Relaxed surfaces of C3H12PCl4F (P1)

Miller indices refer to the conventional cell with roughly a = 5.5 Å, b = 6.1 Å, c = 9.6 Å, alpha = 79.0°, beta = 74.7°, gamma = 84.5°. A slab's termination, or an adsorbate's site, needn't be the most stable one. Unless it was free, the lattice is the bulk crystal's, which may come from another functional.

A (10-1) slab (9 C, 12 Cl, 3 F, 36 H and 3 P atoms), relaxed in r2SCAN+rVV10 with the first 27 atoms held:
63
Lattice="6.0102 0 0 2.6517 11.9003 0 0 0 27.6193" pbc="T T F"
C 7.607 7.362 11.233
H 3.597 10.783 11.312
C 2.555 10.828 11.635
H 7.672 7.496 12.311
H 2.377 9.963 12.278
H 8.448 11.721 12.253
Cl 2.692 1.091 12.796
H 2.845 2.38 12.892
Cl 2.875 4.658 13.213
P 4.77 7.652 13.284
Cl 5.508 9.553 13.576
H 5.879 1.853 13.749
H 5.842 3.615 13.806
F 3.46 7.784 14.177
C 5.721 2.71 14.405
H 3.075 4.702 14.498
Cl 5.935 6.612 14.63
H 4.683 2.672 14.746
H 3.297 11.43 14.727
H 7.561 11.739 14.784
H 8.178 10.079 14.965
C 8.368 11.127 15.186
H 1.706 2.647 15.265
C 0.664 2.692 15.589
H 0.486 1.827 16.231
H 6.557 3.585 16.206
H 8.433 11.26 16.265
H 6.379 4.568 6.622
H 1.824 3.548 6.697
H 6.256 2.866 7.133
C 0.863 3.762 7.16
H 1.02 4.058 8.196
Cl 2.133 0.921 9.145
P 4.032 3.825 9.37
Cl 4.666 5.776 9.568
H 7.801 10.014 9.771
H 7.74 11.769 9.865
F 2.732 3.932 10.281
H 2.288 0.961 10.427
C 7.62 10.853 10.444
Cl 5.272 2.901 10.729
H 2.543 7.646 10.777
H 6.816 7.992 10.83
H 6.578 10.799 10.764
H 7.395 6.318 11.011
Cl 3.387 4.88 16.757
H 3.59 6.162 16.818
Cl 3.615 8.42 17.131
P 5.512 11.491 17.235
Cl 3.668 1.442 17.576
H 6.574 6.969 17.731
H 6.489 5.285 18.242
F 4.247 11.608 18.183
H 3.656 8.449 18.43
Cl 6.702 10.348 18.523
C 6.413 6.316 18.591
H 5.389 6.47 18.938
H 2.425 6.403 19.378
C 7.412 6.599 19.704
H 7.358 7.64 20.03
H 5.075 9.624 20.077
H 7.225 5.972 20.577
Cl 4.105 8.954 20.606

A (100) slab (6 C, 8 Cl, 2 F, 24 H and 2 P atoms), relaxed in r2SCAN+rVV10 with the first 16 atoms held:
42
Lattice="6.0102 0 0 1.8911 9.0456 0 0 0 24.0146" pbc="T T F"
Cl 7.065 8.306 10.205
F 2.7 0.513 10.31
H 1.677 4.895 10.3
Cl 4.748 2.366 10.543
Cl 4.583 5.8 11.343
H 1.407 2.233 12.021
H 4.736 6.917 11.994
H 2.537 3.553 12.398
H 1.76 6.069 12.533
H 6.801 3.805 12.584
C 1.597 3.079 12.678
Cl 4.766 8.826 13.278
H 1.722 7.629 13.355
C 1.602 6.554 13.499
H 1.662 2.727 13.707
H 6.574 6.37 13.788
H 0.187 0.492 6.825
H 1.568 1.609 6.751
H 5.969 2.222 7.186
C 0.639 1.377 7.269
H 1.106 4.45 7.302
Cl 4.075 7.278 8.01
H 7.019 5.991 8.145
H 0.856 1.179 8.317
C 6.91 4.913 8.268
H 5.865 4.71 8.513
H 2.878 4.516 9.066
H 4.266 6.711 9.155
C 1.831 4.382 9.346
P 4.007 0.779 9.445
H 1.672 3.315 9.524
H 3.597 6.119 14.247
H 4.811 8.252 14.442
C 2.555 6.013 14.554
P 4.776 2.429 14.698
H 2.38 4.952 14.739
Cl 5.989 0.912 15.477
H 2.434 6.532 15.509
F 3.501 2.148 15.598
Cl 5.526 4.032 15.732
H 6.263 8.515 16.421
Cl 5.302 7.662 16.577
